Relaxed structures from a DFT study of vanadium on Mo's site beside a vacancy of Se in free-standing monolayer 2H-MoSe2

They can include metastable forms and reference structures, such as a clean host or a free molecule. Learned potentials proposed many of the starting structures, and made any amorphous part.

A slab (Mo35Se71V, charge -2, net moment 3 μB), relaxed in r2SCAN+rVV10:
107
Lattice="19.822 0 0 -9.911 17.1663 0 0 0 19" pbc="T T F"
Se 3.357 1.905 7.793
Se 16.465 1.905 7.796
Se -1.665 4.806 7.801
Se 1.663 4.806 7.8
Se -8.227 16.181 7.792
Se 8.226 16.181 7.793
Se -0.001 1.857 7.94
Se 6.625 1.905 7.878
Se 9.911 1.905 7.897
Se 13.197 1.905 7.879
Se 4.96 4.773 7.881
Se 8.261 4.77 7.897
Se 11.56 4.77 7.897
Se 14.861 4.773 7.883
Se -3.307 7.643 7.877
Se -0.001 7.638 7.875
Se 3.306 7.643 7.876
Se 6.607 7.634 7.895
Se 9.911 7.633 7.903
Se 13.214 7.634 7.896
Se -4.951 10.49 7.893
Se -1.65 10.494 7.886
Se 1.649 10.494 7.886
Se 4.95 10.49 7.893
Se 8.256 10.494 7.893
Se 11.565 10.494 7.893
Se -6.588 13.337 7.865
Se -3.292 13.344 7.884
Se 0 13.348 7.891
Se 3.292 13.345 7.885
Se 6.588 13.337 7.865
Se 9.91 13.355 7.875
Se -4.934 16.202 7.863
Se -1.643 16.206 7.886
Se 1.644 16.206 7.886
Se 4.934 16.203 7.865
Mo 1.728 2.89 9.406
Mo 18.094 2.891 9.409
V 9.911 17.035 9.356
Mo 3.314 0.02 9.48
Mo 16.508 0.021 9.482
Mo 4.955 2.846 9.516
Mo 14.866 2.846 9.518
Mo 8.258 2.859 9.549
Mo -3.286 5.729 9.517
Mo -0.001 5.704 9.497
Mo 3.285 5.729 9.516
Mo 6.605 5.724 9.545
Mo 13.216 5.724 9.547
Mo -4.95 8.583 9.549
Mo -1.653 8.585 9.536
Mo 1.653 8.585 9.536
Mo 4.949 8.583 9.548
Mo -6.6 11.45 9.544
Mo -3.296 11.444 9.547
Mo 0 11.441 9.547
Mo 3.296 11.444 9.547
Mo 6.599 11.45 9.545
Mo 9.911 11.452 9.539
Mo -8.23 14.311 9.502
Mo -4.949 14.298 9.529
Mo -1.649 14.302 9.545
Mo 1.649 14.302 9.546
Mo 4.948 14.298 9.53
Mo 8.23 14.311 9.502
Mo -3.296 17.161 9.533
Mo 0 17.159 9.549
Mo 3.295 17.161 9.534
Mo 11.563 2.859 9.55
Mo 9.911 5.722 9.556
Mo 8.255 8.589 9.553
Mo 11.566 8.59 9.554
Se 3.244 1.901 11.15
Se -1.624 4.705 11.147
Se 1.624 4.704 11.146
Se -8.323 16.292 11.097
Se 8.324 16.293 11.098
Se 6.59 1.901 11.191
Se 9.91 1.903 11.205
Se 13.231 1.901 11.193
Se 16.578 1.902 11.152
Se 4.931 4.756 11.173
Se 8.251 4.766 11.206
Se 11.569 4.767 11.207
Se 14.89 4.757 11.175
Se -3.291 7.615 11.195
Se 0 7.6 11.172
Se 3.291 7.614 11.194
Se 6.6 7.629 11.205
Se 9.91 7.636 11.208
Se 13.221 7.63 11.206
Se -4.952 10.494 11.203
Se -1.649 10.483 11.203
Se 1.648 10.483 11.202
Se 4.951 10.493 11.203
Se 8.259 10.508 11.201
Se 11.562 10.508 11.201
Se 0 13.348 11.203
Se -6.612 13.374 11.189
Se -3.307 13.355 11.199
Se 3.306 13.354 11.2
Se 6.612 13.374 11.19
Se 9.911 13.396 11.158
Se -4.98 16.223 11.165
Se -1.658 16.21 11.202
Se 1.657 16.21 11.202
Se 4.98 16.223 11.167

A slab (Mo35Se71V, charge -2, net moment 3 μB), relaxed in HSE06:
107
Lattice="19.6876 0 0 -9.8438 17.05 0 0 0 19" pbc="T T F"
Se 3.342 1.89 7.803
Se 16.346 1.892 7.799
Se -1.653 4.777 7.807
Se 1.654 4.777 7.808
Se -8.164 16.069 7.798
Se 8.164 16.069 7.796
Se 0 1.844 7.933
Se 6.584 1.89 7.89
Se 9.843 1.892 7.909
Se 13.103 1.891 7.888
Se 4.929 4.741 7.893
Se 8.206 4.737 7.908
Se 11.481 4.738 7.907
Se 14.758 4.742 7.89
Se -3.285 7.594 7.886
Se 0 7.587 7.885
Se 3.285 7.593 7.886
Se 6.563 7.582 7.906
Se 9.844 7.582 7.913
Se 13.124 7.583 7.905
Se -4.916 10.419 7.904
Se -1.638 10.423 7.897
Se 1.638 10.422 7.898
Se 4.916 10.419 7.903
Se 8.2 10.422 7.902
Se 11.488 10.422 7.902
Se -6.54 13.246 7.874
Se 6.54 13.245 7.873
Se -3.269 13.254 7.896
Se 0 13.257 7.903
Se 3.268 13.253 7.895
Se 9.843 13.265 7.885
Se -4.898 16.092 7.876
Se -1.631 16.095 7.898
Se 1.63 16.095 7.897
Se 4.897 16.091 7.873
Mo 1.723 2.868 9.406
Mo 17.965 2.868 9.404
V 9.843 16.917 9.358
Mo 3.297 0.02 9.487
Mo 16.389 0.023 9.483
Mo 4.926 2.827 9.52
Mo 14.762 2.828 9.517
Mo -3.266 5.692 9.516
Mo 0 5.665 9.5
Mo 3.265 5.693 9.518
Mo 6.563 5.686 9.549
Mo 13.125 5.686 9.548
Mo -1.642 8.527 9.539
Mo 1.643 8.526 9.54
Mo -6.555 11.371 9.547
Mo 6.555 11.371 9.547
Mo 9.844 11.373 9.54
Mo -8.172 14.211 9.503
Mo -4.914 14.2 9.534
Mo 4.914 14.2 9.532
Mo 8.171 14.212 9.502
Mo -3.271 17.045 9.539
Mo 3.27 17.045 9.537
Mo 8.204 2.84 9.554
Mo 11.484 2.84 9.553
Mo 9.844 5.684 9.559
Mo -4.917 8.525 9.551
Mo 4.917 8.525 9.551
Mo 8.2 8.531 9.556
Mo 11.488 8.532 9.556
Mo -3.274 11.365 9.551
Mo 0 11.363 9.552
Mo 3.274 11.365 9.551
Mo -1.638 14.205 9.551
Mo 1.638 14.205 9.551
Mo 0 17.042 9.554
Se 3.227 1.889 11.148
Se 16.459 1.89 11.145
Se -1.618 4.672 11.137
Se 1.617 4.673 11.138
Se 9.843 13.306 11.149
Se -8.266 16.175 11.095
Se 8.26 16.177 11.095
Se 6.548 1.889 11.189
Se 9.844 1.891 11.202
Se 13.141 1.889 11.187
Se 4.899 4.725 11.169
Se 8.197 4.735 11.203
Se 11.492 4.735 11.202
Se 14.789 4.725 11.167
Se 0 7.546 11.168
Se -3.27 7.562 11.189
Se 3.27 7.563 11.19
Se 6.556 7.578 11.201
Se 9.844 7.585 11.204
Se 13.131 7.578 11.201
Se -4.919 10.422 11.199
Se -1.638 10.41 11.199
Se 1.638 10.41 11.199
Se 4.919 10.422 11.199
Se 8.204 10.437 11.196
Se 11.484 10.437 11.197
Se -6.568 13.282 11.185
Se -3.285 13.263 11.197
Se 0 13.257 11.201
Se 3.285 13.263 11.196
Se 6.567 13.283 11.184
Se -4.944 16.112 11.165
Se -1.646 16.1 11.2
Se 1.646 16.1 11.199
Se 4.945 16.113 11.162

A slab (Mo35Se71V, charge -2, net moment 1 μB), relaxed in HSE06:
107
Lattice="19.6876 0 0 -9.8438 17.05 0 0 0 19" pbc="T T F"
Se 0.007 1.84 7.814
Se 3.297 1.902 7.821
Se 16.4 1.905 7.825
Se -1.647 4.744 7.816
Se 1.651 4.756 7.81
Se -8.183 16.083 7.804
Se 8.177 16.07 7.794
Se 6.568 1.894 7.894
Se 9.845 1.894 7.913
Se 13.124 1.894 7.896
Se 4.923 4.74 7.891
Se 8.204 4.735 7.912
Se 11.486 4.734 7.912
Se 14.766 4.737 7.894
Se -3.282 7.58 7.889
Se -0.001 7.59 7.877
Se 3.282 7.583 7.889
Se 6.561 7.578 7.906
Se 9.844 7.575 7.913
Se 13.127 7.576 7.907
Se -4.917 10.416 7.901
Se -1.64 10.424 7.895
Se 1.639 10.424 7.895
Se 4.915 10.415 7.902
Se 8.198 10.415 7.899
Se 11.488 10.416 7.9
Se 6.542 13.245 7.872
Se -6.549 13.251 7.873
Se -3.274 13.258 7.895
Se 0 13.261 7.902
Se 3.272 13.258 7.896
Se 9.842 13.257 7.875
Se -4.908 16.098 7.871
Se -1.635 16.101 7.9
Se 1.637 16.101 7.901
Se 4.911 16.1 7.878
V 9.811 16.983 9.348
Mo -1.609 2.848 9.422
Mo 1.615 2.869 9.407
Mo 3.285 0.021 9.484
Mo 16.416 0.021 9.486
Mo 4.906 2.839 9.52
Mo 14.786 2.836 9.524
Mo -3.26 5.675 9.522
Mo 0 5.664 9.489
Mo 3.259 5.679 9.522
Mo -1.64 8.524 9.536
Mo 1.639 8.525 9.536
Mo -6.556 11.371 9.543
Mo -3.276 11.366 9.548
Mo -0.001 11.365 9.548
Mo 3.275 11.366 9.549
Mo 6.554 11.368 9.544
Mo 9.842 11.369 9.537
Mo -8.191 14.21 9.497
Mo -4.921 14.207 9.531
Mo -1.64 14.208 9.55
Mo 4.92 14.204 9.532
Mo 8.182 14.207 9.498
Mo -3.282 17.047 9.539
Mo 3.283 17.047 9.541
Mo 8.197 2.838 9.557
Mo 11.493 2.838 9.558
Mo 6.556 5.683 9.552
Mo 9.845 5.681 9.562
Mo 13.133 5.682 9.553
Mo -4.914 8.521 9.55
Mo 4.914 8.521 9.551
Mo 8.199 8.526 9.556
Mo 11.489 8.526 9.555
Mo 1.64 14.207 9.55
Mo 0.001 17.045 9.556
Se 3.177 1.904 11.123
Se 16.512 1.892 11.133
Se -1.586 4.664 11.143
Se 1.587 4.669 11.143
Se -8.29 16.189 11.075
Se 8.274 16.175 11.091
Se 6.53 1.891 11.188
Se 9.844 1.891 11.204
Se 13.159 1.89 11.191
Se 4.891 4.724 11.177
Se 8.193 4.733 11.205
Se 11.495 4.733 11.206
Se 14.797 4.722 11.18
Se -0.001 7.544 11.163
Se -3.264 7.555 11.187
Se 3.263 7.556 11.188
Se 6.553 7.576 11.202
Se 9.844 7.582 11.205
Se 13.135 7.576 11.202
Se -4.919 10.422 11.196
Se -1.639 10.411 11.194
Se 1.637 10.411 11.195
Se 4.917 10.42 11.197
Se 8.203 10.433 11.194
Se 11.484 10.435 11.193
Se -6.578 13.287 11.178
Se -3.29 13.266 11.192
Se -0.001 13.259 11.198
Se 3.288 13.266 11.194
Se 6.573 13.282 11.181
Se 9.842 13.298 11.152
Se -4.957 16.117 11.166
Se -1.651 16.103 11.198
Se 1.651 16.103 11.199
Se 4.96 16.118 11.164

A slab (Mo35Se71V, charge +1, net moment 2 μB), relaxed in rev-vdW-DF2:
107
Lattice="19.8217 0 0 -9.9108 17.1661 0 0 0 19" pbc="T T F"
Se 3.312 1.937 7.8
Se 16.509 1.937 7.8
Se -1.674 4.767 7.805
Se 1.674 4.767 7.805
Se -6.609 13.34 7.848
Se 6.609 13.341 7.848
Se 9.911 13.332 7.839
Se -8.273 16.189 7.773
Se -4.956 16.214 7.837
Se 4.955 16.214 7.837
Se 8.273 16.189 7.774
Se 0 1.847 7.893
Se 6.613 1.919 7.853
Se 9.911 1.912 7.869
Se 13.209 1.919 7.854
Se 4.96 4.774 7.867
Se 8.26 4.774 7.875
Se 11.562 4.774 7.875
Se 14.861 4.774 7.867
Se -3.309 7.627 7.863
Se 0 7.619 7.859
Se 3.309 7.628 7.863
Se 6.611 7.631 7.875
Se 9.911 7.627 7.878
Se 13.211 7.631 7.875
Se -4.956 10.484 7.868
Se -1.654 10.487 7.865
Se 1.654 10.487 7.865
Se 4.956 10.484 7.868
Se 8.257 10.483 7.869
Se 11.565 10.483 7.869
Se -3.304 13.35 7.858
Se 0 13.349 7.862
Se 3.304 13.35 7.858
Se -1.653 16.217 7.86
Se 1.653 16.217 7.86
Mo -1.652 2.88 9.449
Mo 1.652 2.88 9.449
V 9.91 17.065 9.365
Mo 3.269 0.03 9.467
Mo 6.595 0.011 9.523
Mo 9.911 0.002 9.536
Mo 13.227 0.011 9.523
Mo 16.553 0.03 9.467
Mo 4.947 2.855 9.524
Mo 8.255 2.863 9.542
Mo 11.566 2.863 9.542
Mo 14.875 2.855 9.524
Mo -3.289 5.714 9.533
Mo 0 5.666 9.497
Mo 3.289 5.714 9.533
Mo 6.605 5.725 9.548
Mo 13.217 5.725 9.548
Mo -4.954 8.578 9.546
Mo -1.654 8.572 9.533
Mo 1.654 8.572 9.533
Mo 4.953 8.578 9.546
Mo -6.606 11.446 9.538
Mo -3.307 11.445 9.538
Mo 0 11.439 9.536
Mo 3.307 11.445 9.538
Mo 6.606 11.446 9.538
Mo 9.911 11.446 9.536
Mo -4.967 14.311 9.519
Mo -1.654 14.308 9.532
Mo 1.654 14.308 9.532
Mo 4.966 14.311 9.519
Mo 8.271 14.318 9.501
Mo 11.55 14.318 9.501
Mo 9.911 5.722 9.552
Mo 8.261 8.584 9.551
Mo 11.561 8.583 9.551
Se -8.342 16.303 11.105
Se 8.341 16.303 11.105
Se 3.227 1.913 11.16
Se 6.591 1.906 11.206
Se 9.911 1.904 11.213
Se 13.231 1.906 11.207
Se 16.594 1.913 11.16
Se -1.62 4.708 11.182
Se 1.621 4.708 11.182
Se 4.944 4.758 11.205
Se 8.254 4.765 11.222
Se 11.567 4.765 11.222
Se 14.878 4.758 11.205
Se -3.294 7.616 11.213
Se 0 7.584 11.185
Se 3.294 7.616 11.213
Se 6.605 7.631 11.223
Se 9.911 7.629 11.227
Se 13.217 7.63 11.224
Se -4.955 10.493 11.215
Se -1.652 10.483 11.208
Se 1.652 10.484 11.207
Se 4.955 10.493 11.215
Se 8.258 10.5 11.216
Se 11.563 10.5 11.216
Se -6.627 13.377 11.193
Se -3.315 13.363 11.202
Se 0 13.353 11.205
Se 3.315 13.363 11.202
Se 6.626 13.377 11.193
Se 9.911 13.373 11.19
Se -5.002 16.238 11.17
Se -1.666 16.218 11.202
Se 1.666 16.218 11.202
Se 5.002 16.238 11.17

A slab (Mo35Se71V, net moment 1 μB), relaxed in rev-vdW-DF2:
107
Lattice="19.8217 0 0 -9.9108 17.1661 0 0 0 19" pbc="T T F"
Se 3.312 1.936 7.79
Se 6.61 1.916 7.849
Se 16.509 1.936 7.792
Se -1.673 4.762 7.801
Se 1.672 4.762 7.799
Se -6.605 13.34 7.839
Se 6.605 13.34 7.84
Se 9.91 13.34 7.845
Se -8.284 16.19 7.782
Se -4.961 16.214 7.834
Se 4.96 16.214 7.836
Se 8.283 16.19 7.783
Se -0.001 1.849 7.869
Se 9.911 1.913 7.866
Se 13.212 1.916 7.852
Se 4.96 4.776 7.859
Se 8.261 4.774 7.87
Se 11.562 4.774 7.871
Se 14.862 4.775 7.861
Se -3.309 7.627 7.858
Se 0 7.622 7.851
Se 3.309 7.628 7.857
Se 6.61 7.632 7.87
Se 9.911 7.631 7.876
Se 13.212 7.631 7.871
Se -4.956 10.486 7.866
Se -1.653 10.486 7.859
Se 1.653 10.486 7.859
Se 4.956 10.487 7.866
Se 8.258 10.487 7.867
Se 11.563 10.486 7.866
Se -3.304 13.349 7.854
Se 0 13.35 7.859
Se 3.305 13.349 7.855
Se -1.652 16.215 7.854
Se 1.653 16.215 7.855
Mo -1.644 2.866 9.438
Mo 1.644 2.866 9.437
V 9.911 17.099 9.373
Mo 3.267 0.037 9.46
Mo 6.596 0.006 9.516
Mo 9.911 0 9.53
Mo 13.225 0.006 9.518
Mo 16.555 0.037 9.462
Mo 4.944 2.859 9.515
Mo 8.253 2.863 9.536
Mo 11.569 2.863 9.537
Mo 14.878 2.859 9.518
Mo -3.288 5.714 9.525
Mo 0 5.671 9.487
Mo 3.289 5.714 9.523
Mo 6.605 5.725 9.541
Mo 9.911 5.723 9.547
Mo 13.217 5.724 9.542
Mo -4.952 8.578 9.54
Mo -1.654 8.572 9.526
Mo 1.654 8.572 9.526
Mo 4.952 8.578 9.539
Mo 8.257 8.586 9.546
Mo 11.565 8.586 9.546
Mo -6.607 11.45 9.534
Mo -3.303 11.443 9.532
Mo 0 11.439 9.53
Mo 3.303 11.443 9.532
Mo 6.607 11.45 9.534
Mo 9.911 11.446 9.533
Mo -8.253 14.313 9.498
Mo -4.968 14.308 9.514
Mo -1.656 14.307 9.526
Mo 1.656 14.307 9.527
Mo 4.968 14.308 9.515
Mo 8.253 14.313 9.5
Se -8.343 16.3 11.096
Se 8.343 16.3 11.098
Se 3.227 1.912 11.151
Se 6.587 1.904 11.196
Se 9.91 1.905 11.205
Se 13.235 1.904 11.198
Se 16.596 1.912 11.153
Se -1.617 4.701 11.167
Se 1.618 4.701 11.166
Se 4.941 4.759 11.197
Se 8.254 4.765 11.215
Se 11.567 4.765 11.216
Se 14.88 4.76 11.199
Se -3.293 7.615 11.205
Se 0 7.584 11.177
Se 3.293 7.614 11.204
Se 6.602 7.63 11.216
Se 9.911 7.632 11.218
Se 13.219 7.631 11.217
Se -4.954 10.495 11.207
Se -1.65 10.482 11.201
Se 1.65 10.481 11.201
Se 4.954 10.494 11.207
Se 8.259 10.502 11.211
Se 11.563 10.503 11.211
Se -6.62 13.375 11.193
Se -3.315 13.362 11.194
Se 0 13.353 11.197
Se 3.315 13.361 11.196
Se 6.621 13.375 11.195
Se 9.911 13.379 11.179
Se -5.007 16.239 11.16
Se -1.666 16.217 11.195
Se 1.665 16.217 11.196
Se 5.007 16.238 11.162

A slab (Mo35Se71V, charge -1), relaxed in rev-vdW-DF2:
107
Lattice="19.8217 0 0 -9.9108 17.1661 0 0 0 19" pbc="T T F"
Se 0 1.854 7.748
Se 3.285 1.933 7.826
Se 16.535 1.932 7.824
Se -1.658 4.743 7.825
Se 1.659 4.743 7.826
Se -8.302 16.216 7.828
Se 8.303 16.216 7.828
Se 6.601 1.913 7.887
Se 9.911 1.911 7.903
Se 13.22 1.913 7.886
Se 4.956 4.771 7.885
Se 8.258 4.769 7.908
Se 11.563 4.769 7.907
Se 14.866 4.771 7.884
Se -3.305 7.623 7.885
Se 0 7.631 7.867
Se 3.305 7.623 7.886
Se 6.607 7.629 7.906
Se 9.911 7.629 7.913
Se 13.215 7.629 7.905
Se -4.957 10.488 7.899
Se -1.654 10.49 7.888
Se 1.653 10.491 7.888
Se 4.957 10.488 7.899
Se 8.258 10.489 7.903
Se 11.564 10.489 7.903
Se -6.611 13.35 7.877
Se 9.911 13.345 7.875
Se -3.306 13.351 7.889
Se 0 13.353 7.891
Se 3.305 13.351 7.888
Se 6.611 13.35 7.876
Se -4.961 16.214 7.864
Se -1.653 16.216 7.89
Se 1.653 16.216 7.889
Se 4.961 16.214 7.863
V 0 0.052 9.404
Mo -1.563 2.823 9.445
Mo 1.562 2.825 9.445
Mo 3.27 0.031 9.492
Mo 13.229 0.002 9.55
Mo 16.551 0.03 9.491
Mo 4.926 2.861 9.541
Mo 14.895 2.861 9.54
Mo -3.283 5.7 9.542
Mo 0.001 5.685 9.501
Mo 3.284 5.7 9.542
Mo -8.266 14.32 9.531
Mo -4.967 14.313 9.548
Mo 4.967 14.313 9.547
Mo 8.267 14.32 9.531
Mo 6.592 0.002 9.551
Mo 9.911 -0.001 9.566
Mo 8.249 2.858 9.572
Mo 11.573 2.858 9.572
Mo 6.598 5.719 9.573
Mo 9.911 5.72 9.582
Mo 13.224 5.719 9.572
Mo -4.947 8.577 9.57
Mo -1.649 8.573 9.551
Mo 1.649 8.573 9.551
Mo 4.947 8.577 9.57
Mo 8.256 8.585 9.58
Mo 11.566 8.585 9.58
Mo -3.303 11.444 9.564
Mo 0 11.441 9.56
Mo 3.303 11.445 9.563
Mo -6.606 11.454 9.567
Mo 6.606 11.454 9.567
Mo 9.911 11.452 9.567
Mo -1.655 14.307 9.56
Mo 1.655 14.307 9.56
Se -8.359 16.33 11.118
Se 8.359 16.329 11.117
Se 3.181 1.91 11.167
Se 6.568 1.904 11.226
Se 9.911 1.904 11.24
Se 13.254 1.904 11.225
Se 16.64 1.909 11.167
Se -1.588 4.671 11.175
Se 1.589 4.673 11.176
Se 4.925 4.753 11.226
Se 8.248 4.762 11.247
Se 11.573 4.762 11.247
Se 14.897 4.753 11.225
Se -3.283 7.6 11.226
Se 0 7.583 11.2
Se 3.283 7.6 11.227
Se 6.596 7.627 11.247
Se 13.226 7.626 11.246
Se -4.953 10.493 11.238
Se -1.649 10.479 11.228
Se 1.649 10.479 11.228
Se 4.953 10.494 11.237
Se 8.257 10.505 11.243
Se 11.564 10.505 11.243
Se -6.627 13.386 11.224
Se -3.316 13.362 11.227
Se 0 13.352 11.23
Se 3.316 13.362 11.226
Se 6.626 13.386 11.224
Se 9.911 13.385 11.218
Se -5.01 16.239 11.197
Se -1.667 16.217 11.229
Se 1.667 16.217 11.228
Se 5.01 16.239 11.196
Se 9.911 7.631 11.252

A slab (Mo35Se71V, charge -2, net moment 1 μB), relaxed in rev-vdW-DF2:
107
Lattice="19.8217 0 0 -9.9108 17.1661 0 0 0 19" pbc="T T F"
Se 0.003 1.84 7.747
Se 3.273 1.931 7.84
Se 16.551 1.932 7.841
Se -1.656 4.761 7.816
Se 1.657 4.766 7.812
Se -8.266 16.194 7.805
Se 8.264 16.191 7.801
Se 6.597 1.911 7.895
Se 9.911 1.91 7.914
Se 13.226 1.911 7.895
Se 4.95 4.768 7.89
Se 8.256 4.765 7.917
Se 11.567 4.764 7.917
Se 14.873 4.767 7.89
Se -3.302 7.626 7.885
Se 3.303 7.628 7.884
Se 6.604 7.625 7.908
Se 9.911 7.623 7.917
Se 13.218 7.624 7.909
Se 0 7.651 7.857
Se -4.952 10.486 7.898
Se -1.653 10.5 7.886
Se 1.653 10.5 7.885
Se 4.952 10.486 7.897
Se 8.255 10.483 7.901
Se 11.567 10.483 7.901
Se -6.599 13.341 7.87
Se 6.598 13.34 7.869
Se 9.911 13.338 7.865
Se -3.301 13.354 7.889
Se 0 13.358 7.893
Se 3.3 13.354 7.889
Se -4.956 16.215 7.865
Se -1.652 16.218 7.898
Se 1.651 16.218 7.897
Se 4.955 16.214 7.864
Mo -1.522 2.872 9.445
Mo 1.527 2.88 9.442
V 9.905 17.145 9.36
Mo 3.278 0.014 9.496
Mo 16.544 0.013 9.494
Mo 4.921 2.861 9.544
Mo 14.901 2.86 9.544
Mo -3.275 5.706 9.542
Mo 0.001 5.714 9.493
Mo 3.276 5.708 9.541
Mo -1.647 8.585 9.547
Mo 1.648 8.585 9.547
Mo -8.256 14.307 9.517
Mo -4.961 14.31 9.548
Mo 4.961 14.31 9.547
Mo 8.255 14.307 9.516
Mo 8.246 2.854 9.581
Mo 11.577 2.854 9.581
Mo 6.592 5.718 9.577
Mo 9.911 5.716 9.589
Mo 13.23 5.717 9.578
Mo -4.943 8.577 9.571
Mo 4.944 8.578 9.57
Mo 8.254 8.581 9.581
Mo 11.569 8.581 9.581
Mo -6.601 11.449 9.564
Mo -3.3 11.447 9.563
Mo 0 11.447 9.56
Mo 3.3 11.447 9.563
Mo 6.601 11.449 9.564
Mo 9.911 11.445 9.559
Mo -1.653 14.308 9.565
Mo 1.653 14.308 9.564
Mo -3.317 17.164 9.558
Mo 0 17.164 9.575
Mo 3.317 17.164 9.558
Se -8.363 16.309 11.109
Se 8.359 16.307 11.112
Se 3.151 1.919 11.151
Se 6.559 1.901 11.233
Se 9.911 1.903 11.248
Se 13.263 1.9 11.233
Se 16.672 1.916 11.152
Se -1.57 4.697 11.189
Se 1.572 4.7 11.19
Se 4.914 4.752 11.227
Se 14.909 4.751 11.228
Se -3.276 7.605 11.225
Se 0.001 7.6 11.197
Se 3.278 7.605 11.225
Se 6.592 7.627 11.248
Se 13.23 7.626 11.248
Se -4.95 10.493 11.237
Se -1.648 10.485 11.229
Se 1.649 10.485 11.228
Se 4.95 10.494 11.236
Se 8.257 10.505 11.238
Se 11.564 10.505 11.238
Se -6.625 13.382 11.219
Se -3.316 13.361 11.229
Se 0 13.353 11.234
Se 3.316 13.361 11.229
Se 6.625 13.381 11.219
Se 9.91 13.385 11.2
Se -5.01 16.234 11.203
Se -1.667 16.215 11.237
Se 1.668 16.215 11.237
Se 5.01 16.233 11.202
Se 8.244 4.761 11.252
Se 11.578 4.761 11.252
Se 9.911 7.631 11.253
